Computed properties of BaIr3B2 (P6/mmm)

This crystal was built from BaRh3B2 (P6/mmm; itself a constructed crystal) by replacing Rh by Ir.

The geometry is from r2SCAN (our DFT code, 500 eV cutoff) under symmetry constraints. Single-point runs followed with RPA@r2SCAN (VASP). Values from the hybrid HSE06 (our DFT code) and PBEsol (our DFT code) follow a separate relaxation.

Computing times, on virtual CPUs of a shared AMD EPYC server
Method | k-points | One run
r2SCAN (our DFT code) | 8×8×14 | 40 s on 1 CPU
r2SCAN (VASP) | 8×8×14 | not given
PBEsol (our DFT code) | 8×8×14 | 27 s on 1 CPU
r2SCAN+rVV10 (our DFT code) | 8×8×14 | 24 s on 1 CPU
HSE06 (our DFT code) | 7×7×11 | 24 s on 6 CPUs
RPA@r2SCAN (VASP) | n/a | not given
One run is the wall time to compute the 6-atom cell from scratch, at fixed geometry with those k-points, plus any analysis of its bands, orbitals and charges, which differs between methods. The RPA's time for a cell covers about twenty starts of its program, on the primitive cell and several k-meshes, which count as one run.

The RPA's numerical error is about 5 meV per atom in a crystal with a clear gap and 15 in one without, or at times three times that, so it doesn't resolve smaller differences. HSE06 tends to make a metal's bands too wide and its moments too large, so a GGA is often nearer to measurement. The density of states is a broadened average over interpolated bands, and can be 20% or more from the value at the Fermi level itself.

The crystal is hexagonal (P6/mmm). Its primitive cell in extended XYZ format, in Å:
6
Lattice="-2.8949 5.0142 0 -2.8949 -5.0142 0 0 0 2.9491" pbc="T T T"
B -2.895 -1.671 0
B -2.895 1.671 0
Ir -1.447 2.507 1.475
Ir -2.895 0 1.475
Ir -1.447 -2.507 1.475
Ba 0 0 0

Property | Method and value
Formation energy (eV/atom) | r2SCAN gives −0.433, HSE06 gives −0.508, PBEsol gives −0.394, RPA@r2SCAN gives −0.407
Volume per atom (Å³) | r2SCAN gives 14.27, HSE06 gives 14.06, PBEsol gives 13.99
Bulk modulus (GPa) | HSE06 gives 231, PBEsol gives 230
Density of states at E_F (states/eV per atom) | r2SCAN gives 0.18, HSE06 gives 0.14, PBEsol gives 0.20
Shear modulus (GPa) | HSE06 gives 143, PBEsol gives 132
Debye temperature from elasticity (K) | HSE06 gives 430, PBEsol gives 413
Highest phonon at Γ (cm⁻¹) | r2SCAN gives 625, HSE06 gives 647, PBEsol gives 631

It has no band gap in r2SCAN. It has none in HSE06 either.

At 0 K, r2SCAN finds no imaginary vibration at the zone centre.